Relaxed structures from a DFT study of these cases:
- tricarbonyl(trimethylenemethane)ruthenium adsorbed on a full inhibitor layer of trimethoxy(propyl)silane (bound by Si(nPr)(OMe)3 → SiC6H15O3* + ½ H2; 1.9 per nm²) on bare Ru(0001)
- the reaction Ru(tmm)(CO)3 → C7H5O3Ru* + H* (by C-H scission; Ru(tmm)(CO)3 = tricarbonyl(trimethylenemethane)ruthenium) at a full inhibitor layer of trimethoxy(propyl)silane (bound by Si(nPr)(OMe)3 → SiC6H15O3* + ½ H2; 1.9 per nm²) on bare Ru(0001)
- the reaction Ru(tmm)(CO)3 → Ru(tmm)(CO)2* + CO* (Ru(tmm)(CO)3 = tricarbonyl(trimethylenemethane)ruthenium) at a full inhibitor layer of trimethoxy(propyl)silane (bound by Si(nPr)(OMe)3 → SiC6H15O3* + ½ H2; 1.9 per nm²) on bare Ru(0001)
- the reaction [C6H15O3Si]* + Ru(tmm)(CO)3 → [C6H15O3Si]Ru(tmm)(CO)2* + CO (Ru(tmm)(CO)3 = tricarbonyl(trimethylenemethane)ruthenium) at a full inhibitor layer of trimethoxy(propyl)silane (bound by Si(nPr)(OMe)3 → SiC6H15O3* + ½ H2; 1.9 per nm²) on bare Ru(0001)
- tricarbonyl(trimethylenemethane)ruthenium adsorbed on a full inhibitor layer of trimethoxy(propyl)silane (bound by Si(nPr)(OMe)3 → SiC6H15O3* + ½ H2; 1.9 per nm²), less one molecule per cell, on bare Ru(0001)
- the reaction Ru(tmm)(CO)3 → Ru(tmm)(CO)2* + CO* (Ru(tmm)(CO)3 = tricarbonyl(trimethylenemethane)ruthenium) at a full inhibitor layer of trimethoxy(propyl)silane (bound by Si(nPr)(OMe)3 → SiC6H15O3* + ½ H2; 1.9 per nm²), less one molecule per cell, on bare Ru(0001)

They can include metastable forms and reference structures, such as a clean host or a free molecule. Learned potentials proposed many of the starting structures, and made any amorphous part.

A slab (C19H36O9Ru101Si2), relaxed in r2SCAN+rVV10 with the first 50 atoms held:
167
Lattice="13.485 0 0 -6.7425 11.6784 0 0 0 25" pbc="T T F"
Ru 0 1.557 6
Ru 2.697 1.557 6
Ru 5.394 1.557 6
Ru 8.091 1.557 6
Ru 10.788 1.557 6
Ru -1.349 3.893 6
Ru 1.348 3.893 6
Ru 4.045 3.893 6
Ru 6.742 3.893 6
Ru 9.439 3.893 6
Ru -2.697 6.229 6
Ru 0 6.229 6
Ru 2.697 6.229 6
Ru 5.394 6.229 6
Ru 8.091 6.229 6
Ru -4.046 8.564 6
Ru -1.349 8.564 6
Ru 1.348 8.564 6
Ru 4.045 8.564 6
Ru 6.742 8.564 6
Ru -5.394 10.9 6
Ru -2.697 10.9 6
Ru 0 10.9 6
Ru 2.697 10.9 6
Ru 5.394 10.9 6
Ru 1.348 0.779 8.126
Ru 4.045 0.779 8.126
Ru 6.742 0.779 8.126
Ru 9.439 0.779 8.126
Ru 12.136 0.779 8.126
Ru 0 3.114 8.126
Ru 2.697 3.114 8.126
Ru 5.394 3.114 8.126
Ru 8.091 3.114 8.126
Ru 10.788 3.114 8.126
Ru -1.349 5.45 8.126
Ru 1.348 5.45 8.126
Ru 4.045 5.45 8.126
Ru 6.742 5.45 8.126
Ru 9.439 5.45 8.126
Ru -2.697 7.786 8.126
Ru 0 7.786 8.126
Ru 2.697 7.786 8.126
Ru 5.394 7.786 8.126
Ru 8.091 7.786 8.126
Ru -4.046 10.121 8.126
Ru -1.349 10.121 8.126
Ru 1.348 10.121 8.126
Ru 4.045 10.121 8.126
Ru 6.742 10.121 8.126
Ru 2.692 1.549 10.244
Ru 4.038 3.894 10.248
Ru 6.741 3.9 10.246
Ru 8.09 6.222 10.231
Ru -4.044 8.573 10.239
Ru -1.358 8.576 10.244
Ru 6.737 8.584 10.226
Ru -2.704 10.894 10.234
Ru 5.396 10.906 10.207
Ru -0.004 1.553 10.276
Ru 5.399 1.551 10.25
Ru 8.09 1.557 10.258
Ru 10.791 1.561 10.272
Ru -1.346 3.895 10.253
Ru 1.348 3.902 10.262
Ru 9.454 3.891 10.262
Ru -2.693 6.222 10.261
Ru 0.001 6.221 10.255
Ru 2.695 6.233 10.255
Ru 5.401 6.224 10.251
Ru 1.35 8.563 10.258
Ru 4.036 8.562 10.251
Ru -5.398 10.88 10.259
Ru 0.01 10.906 10.261
Ru 2.686 10.904 10.273
Ru 1.379 0.786 12.288
Ru 4.025 0.802 12.274
Ru 6.713 0.821 12.341
Ru 9.441 0.823 12.344
Ru 12.154 0.767 12.31
Ru 0.015 3.099 12.332
Ru 2.722 3.092 12.269
Ru 5.366 3.132 12.299
Ru 8.098 3.133 12.279
Ru 10.789 3.12 12.286
Ru 6.709 5.45 12.284
Ru 9.417 5.42 12.326
Ru 1.394 5.469 12.342
Ru 4.07 5.458 12.289
Ru 5.361 7.74 12.283
Ru -2.669 7.816 12.276
Ru -0.003 7.805 12.276
Ru 2.729 7.784 12.28
Ru 8.088 7.808 12.343
Ru -1.344 10.12 12.273
Ru 1.343 10.105 12.341
Ru 4.067 10.096 12.296
Ru -1.361 5.473 12.353
Ru 6.754 10.088 12.43
Ru -4.012 10.157 12.628
C 5.401 10.729 14.018
C 8.438 7.041 14.118
H 4.282 10.423 14.117
H 12.149 0.161 14.245
H 5.313 2.822 14.379
H -0.529 7.694 14.427
C -3.521 10.485 14.389
C 6.42 0.925 14.484
C -1.415 5.701 14.509
O 8.885 5.989 14.546
H -2.3 7.686 14.475
O 9.387 0.828 14.642
O 0.059 3.19 14.605
H 7.855 3.348 14.597
O 1.417 5.523 14.626
O 1.247 10.242 14.599
H 5.619 0.199 14.675
H 1.098 1.429 14.674
Ru 7.886 8.919 14.698
H 5.187 8.07 14.774
H -2.348 5.238 14.852
C -1.401 7.179 14.896
H 1.655 8.268 14.912
H 10.015 2.772 15.005
Si 7.935 0.155 15.118
C 6.015 2.278 15.071
H 2.069 2.838 15.096
Si 0.016 4.787 15.124
H 3.304 4.795 15.103
H 3.128 6.554 15.097
C 6.061 10.033 15.146
C 1.081 2.38 15.212
H 11.211 1.501 15.327
C 10.157 1.765 15.413
C 7.147 3.22 15.436
C 2.639 5.62 15.377
C 5.872 8.629 15.418
C 1.83 9.218 15.421
O -3.043 10.848 15.402
H 2.906 9.373 15.534
H 6.784 4.221 15.674
H -6.032 11.602 15.685
C 7.102 10.61 15.919
H 5.376 2.121 15.953
H 0.858 2.224 16.27
H 7.718 2.847 16.291
C -4.836 8.398 16.316
H 2.414 5.599 16.443
C -1.367 7.516 16.387
H 1.35 9.214 16.401
H 9.844 1.726 16.456
H 5.861 8.311 16.456
H -1.476 8.593 16.539
O 8.088 0.121 16.753
O 0.217 4.68 16.755
H -0.428 7.187 16.839
H -2.188 7.023 16.908
H 7.184 10.325 16.961
H -0.711 11.523 17.059
O -4.429 8.07 17.344
H -0.985 3.091 17.371
H -1.747 4.695 17.456
C -0.807 4.151 17.587
C 0.233 11.569 17.612
H 0.372 10.625 18.145
H 6.916 0.699 18.343
H -0.485 4.246 18.623

A slab (C19H36O9Ru101Si2), relaxed in r2SCAN+rVV10 with the first 50 atoms held:
167
Lattice="13.485 0 0 -6.7425 11.6784 0 0 0 25" pbc="T T F"
Ru 0 1.557 6
Ru 2.697 1.557 6
Ru 5.394 1.557 6
Ru 8.091 1.557 6
Ru 10.788 1.557 6
Ru -1.349 3.893 6
Ru 1.348 3.893 6
Ru 4.045 3.893 6
Ru 6.742 3.893 6
Ru 9.439 3.893 6
Ru -2.697 6.229 6
Ru 0 6.229 6
Ru 2.697 6.229 6
Ru 5.394 6.229 6
Ru 8.091 6.229 6
Ru -4.046 8.564 6
Ru -1.349 8.564 6
Ru 1.348 8.564 6
Ru 4.045 8.564 6
Ru 6.742 8.564 6
Ru -5.394 10.9 6
Ru -2.697 10.9 6
Ru 0 10.9 6
Ru 2.697 10.9 6
Ru 5.394 10.9 6
Ru 1.348 0.779 8.126
Ru 4.045 0.779 8.126
Ru 6.742 0.779 8.126
Ru 9.439 0.779 8.126
Ru 12.136 0.779 8.126
Ru 0 3.114 8.126
Ru 2.697 3.114 8.126
Ru 5.394 3.114 8.126
Ru 8.091 3.114 8.126
Ru 10.788 3.114 8.126
Ru -1.349 5.45 8.126
Ru 1.348 5.45 8.126
Ru 4.045 5.45 8.126
Ru 6.742 5.45 8.126
Ru 9.439 5.45 8.126
Ru -2.697 7.786 8.126
Ru 0 7.786 8.126
Ru 2.697 7.786 8.126
Ru 5.394 7.786 8.126
Ru 8.091 7.786 8.126
Ru -4.046 10.121 8.126
Ru -1.349 10.121 8.126
Ru 1.348 10.121 8.126
Ru 4.045 10.121 8.126
Ru 6.742 10.121 8.126
Ru -0.002 1.557 10.248
Ru 2.694 1.561 10.25
Ru 5.403 1.553 10.241
Ru -2.692 6.223 10.235
Ru 5.394 6.232 10.25
Ru -1.346 8.568 10.248
Ru 6.745 8.563 10.245
Ru -2.698 10.899 10.245
Ru 0.005 10.908 10.249
Ru 8.089 1.552 10.255
Ru 10.789 1.558 10.254
Ru -1.344 3.893 10.252
Ru 1.346 3.894 10.265
Ru 4.042 3.894 10.256
Ru 6.742 3.896 10.25
Ru 9.444 3.897 10.252
Ru -0.001 6.225 10.255
Ru 2.695 6.229 10.254
Ru 8.089 6.24 10.266
Ru -4.056 8.559 10.273
Ru 1.35 8.563 10.26
Ru 4.043 8.563 10.255
Ru -5.398 10.894 10.255
Ru 2.695 10.9 10.267
Ru 5.393 10.904 10.255
Ru 1.366 0.765 12.288
Ru 4.009 0.783 12.288
Ru 6.709 0.807 12.348
Ru 9.468 0.793 12.349
Ru 12.139 0.765 12.279
Ru -0.003 3.084 12.342
Ru 2.722 3.094 12.282
Ru 5.369 3.13 12.309
Ru 8.111 3.149 12.288
Ru 10.769 3.118 12.277
Ru 4.06 5.443 12.288
Ru 6.732 5.403 12.287
Ru 9.423 5.423 12.284
Ru -2.687 7.81 12.291
Ru 0.008 7.801 12.275
Ru 2.71 7.785 12.28
Ru 5.368 7.776 12.329
Ru -1.371 10.113 12.277
Ru 1.348 10.094 12.345
Ru 4.049 10.123 12.281
Ru 6.73 10.148 12.325
Ru -3.999 10.163 12.29
Ru -1.379 5.468 12.352
Ru 1.379 5.462 12.351
Ru 8.113 7.77 12.403
H 5.431 2.818 14.441
H -2.349 7.647 14.37
C 7.027 8.341 14.373
C 6.439 0.867 14.508
C -1.534 5.63 14.517
O 9.379 0.753 14.601
O -0.08 3.129 14.608
O 1.239 10.152 14.615
H 5.615 0.156 14.675
H 7.973 3.223 14.714
O 1.317 5.465 14.655
C 8.311 7.703 14.737
H 4.862 8.028 14.745
H -2.46 5.103 14.793
H 5.886 6.489 14.786
H -0.646 7.595 14.77
C 5.849 7.574 14.824
C 6.939 9.746 14.825
H 5.983 10.259 14.753
H -5.654 10.363 14.785
H 8.392 6.63 14.859
H 1.87 8.226 14.885
H -4.285 8.306 14.853
H 0.264 1.151 15.016
H 1.721 2.159 15.011
H 3.222 6.128 14.983
C -1.599 7.081 14.981
Si 7.952 0.074 15.114
H 11.358 0.942 15.099
C 6.083 2.221 15.131
Si -0.093 4.721 15.129
H 10.415 2.447 15.154
C 0.669 2.121 15.311
H 2.994 4.397 15.285
H 3.082 9.464 15.31
C 10.396 1.377 15.387
C 2.541 5.385 15.404
C 2.02 9.201 15.356
C 7.259 3.092 15.544
H 6.928 4.093 15.832
H 5.426 2.069 16
H 10.197 1.214 16.447
H 0.577 2.268 16.388
H 7.805 2.656 16.387
C -1.989 7.319 16.439
H 1.69 9.18 16.397
H 2.339 5.592 16.456
H -2.101 8.388 16.64
Ru 6.982 8.373 16.553
O 8.163 0.034 16.746
H -2.94 6.832 16.672
O 0.082 4.637 16.767
H -1.229 6.923 17.116
H -1.947 4.48 17.241
H -0.23 10.526 17.248
C 5.51 9.109 17.486
C -5.133 9.291 17.53
C -0.963 4.175 17.61
C 7.092 6.755 17.574
C 0.347 11.382 17.618
H 6.41 0.552 17.736
H -0.946 3.083 17.691
O 4.602 9.556 18.026
O -4.314 9.853 18.101
O 7.158 5.794 18.195
H -0.817 4.599 18.604
H 0.767 11.125 18.59

A slab (C19H36O9Ru101Si2), relaxed in r2SCAN+rVV10 with the first 50 atoms held:
167
Lattice="13.485 0 0 -6.7425 11.6784 0 0 0 25" pbc="T T F"
Ru 0 1.557 6
Ru 2.697 1.557 6
Ru 5.394 1.557 6
Ru 8.091 1.557 6
Ru 10.788 1.557 6
Ru -1.349 3.893 6
Ru 1.348 3.893 6
Ru 4.045 3.893 6
Ru 6.742 3.893 6
Ru 9.439 3.893 6
Ru -2.697 6.229 6
Ru 0 6.229 6
Ru 2.697 6.229 6
Ru 5.394 6.229 6
Ru 8.091 6.229 6
Ru -4.046 8.564 6
Ru -1.349 8.564 6
Ru 1.348 8.564 6
Ru 4.045 8.564 6
Ru 6.742 8.564 6
Ru -5.394 10.9 6
Ru -2.697 10.9 6
Ru 0 10.9 6
Ru 2.697 10.9 6
Ru 5.394 10.9 6
Ru 1.348 0.779 8.126
Ru 4.045 0.779 8.126
Ru 6.742 0.779 8.126
Ru 9.439 0.779 8.126
Ru 12.136 0.779 8.126
Ru 0 3.114 8.126
Ru 2.697 3.114 8.126
Ru 5.394 3.114 8.126
Ru 8.091 3.114 8.126
Ru 10.788 3.114 8.126
Ru -1.349 5.45 8.126
Ru 1.348 5.45 8.126
Ru 4.045 5.45 8.126
Ru 6.742 5.45 8.126
Ru 9.439 5.45 8.126
Ru -2.697 7.786 8.126
Ru 0 7.786 8.126
Ru 2.697 7.786 8.126
Ru 5.394 7.786 8.126
Ru 8.091 7.786 8.126
Ru -4.046 10.121 8.126
Ru -1.349 10.121 8.126
Ru 1.348 10.121 8.126
Ru 4.045 10.121 8.126
Ru 6.742 10.121 8.126
Ru -1.346 3.898 10.25
Ru 4.043 3.895 10.244
Ru 6.738 3.889 10.244
Ru 8.087 6.233 10.213
Ru -1.358 8.574 10.24
Ru 6.761 8.566 10.236
Ru -5.382 10.911 10.21
Ru -2.702 10.889 10.235
Ru 5.386 10.907 10.229
Ru 0.001 1.55 10.262
Ru 2.688 1.548 10.251
Ru 5.398 1.554 10.259
Ru 8.091 1.556 10.257
Ru 10.787 1.562 10.255
Ru 1.349 3.901 10.26
Ru 9.448 3.893 10.252
Ru -2.693 6.225 10.265
Ru 0.002 6.217 10.261
Ru 2.696 6.233 10.262
Ru 5.394 6.225 10.256
Ru -4.065 8.571 10.266
Ru 1.348 8.561 10.258
Ru 4.036 8.568 10.253
Ru 0.008 10.905 10.262
Ru 2.686 10.9 10.284
Ru 1.365 0.793 12.289
Ru 4.024 0.803 12.283
Ru 6.714 0.816 12.346
Ru 9.457 0.814 12.341
Ru 12.134 0.799 12.263
Ru 0.006 3.086 12.331
Ru 2.725 3.085 12.272
Ru 5.36 3.121 12.3
Ru 8.108 3.116 12.277
Ru 10.782 3.124 12.277
Ru 9.428 5.448 12.313
Ru 1.398 5.454 12.345
Ru 4.064 5.464 12.287
Ru 6.728 5.454 12.323
Ru -2.684 7.808 12.279
Ru -0.007 7.795 12.28
Ru 2.724 7.773 12.285
Ru 5.354 7.757 12.278
Ru -1.344 10.112 12.274
Ru 1.341 10.094 12.332
Ru 4.056 10.122 12.313
Ru -1.364 5.474 12.363
Ru 8.089 7.756 12.427
Ru 6.774 10.134 12.35
Ru -4.031 10.123 12.606
C 7.989 6.272 14.046
C 5.834 10.012 14.087
H 7.118 5.508 14.151
H 8.916 5.648 14.261
C -3.381 10.36 14.322
C 6.472 0.861 14.498
H 5.46 2.808 14.483
C -1.347 5.718 14.528
H -0.257 7.602 14.46
H -2.004 7.789 14.485
O 4.718 10.244 14.527
O 9.393 0.764 14.576
O -0.063 3.112 14.579
O 1.438 5.388 14.635
O 1.27 10.143 14.576
H 5.653 0.157 14.687
H 7.988 3.242 14.682
Ru 7.601 9.255 14.658
H 1.877 8.197 14.803
H 0.187 1.098 14.871
H -2.312 5.335 14.885
H 3.369 5.998 14.934
C -1.183 7.186 14.923
H 5.624 7.273 15.046
Si 7.983 0.055 15.097
H 11.356 0.982 15.129
H 1.662 2.053 15.109
C 6.129 2.206 15.149
H 10.401 2.487 15.09
Si 0.014 4.687 15.13
H 3.098 4.266 15.221
C 7.786 7.17 15.212
C 0.582 2.03 15.281
O -2.83 10.529 15.346
C 10.388 1.426 15.363
C 2.675 5.266 15.357
C 1.906 9.126 15.381
C 7.314 3.071 15.542
H -3.624 7.664 15.503
C 6.488 7.644 15.597
H 2.941 9.392 15.59
H 6.992 4.052 15.9
C 8.856 7.83 15.86
H 5.501 2.033 16.035
C -5.849 10.383 16.136
H 0.367 2.093 16.347
H 7.911 2.601 16.329
H 1.345 9.002 16.308
H 10.162 1.299 16.422
H 2.497 5.465 16.415
C -1.119 7.509 16.417
H 6.308 7.863 16.644
H -1.146 8.59 16.575
O 8.182 0.007 16.727
O 0.214 4.559 16.757
H -1.975 7.073 16.94
H -0.212 7.105 16.872
H 8.758 8.104 16.903
O -5.808 11.093 17.048
H -0.546 11.105 17.084
H -1.81 4.584 17.275
C -0.844 4.221 17.641
C 0.344 11.466 17.609
H -0.906 3.136 17.775
H 6.831 0.721 18.118
H 0.638 10.727 18.357
H -0.645 4.68 18.61
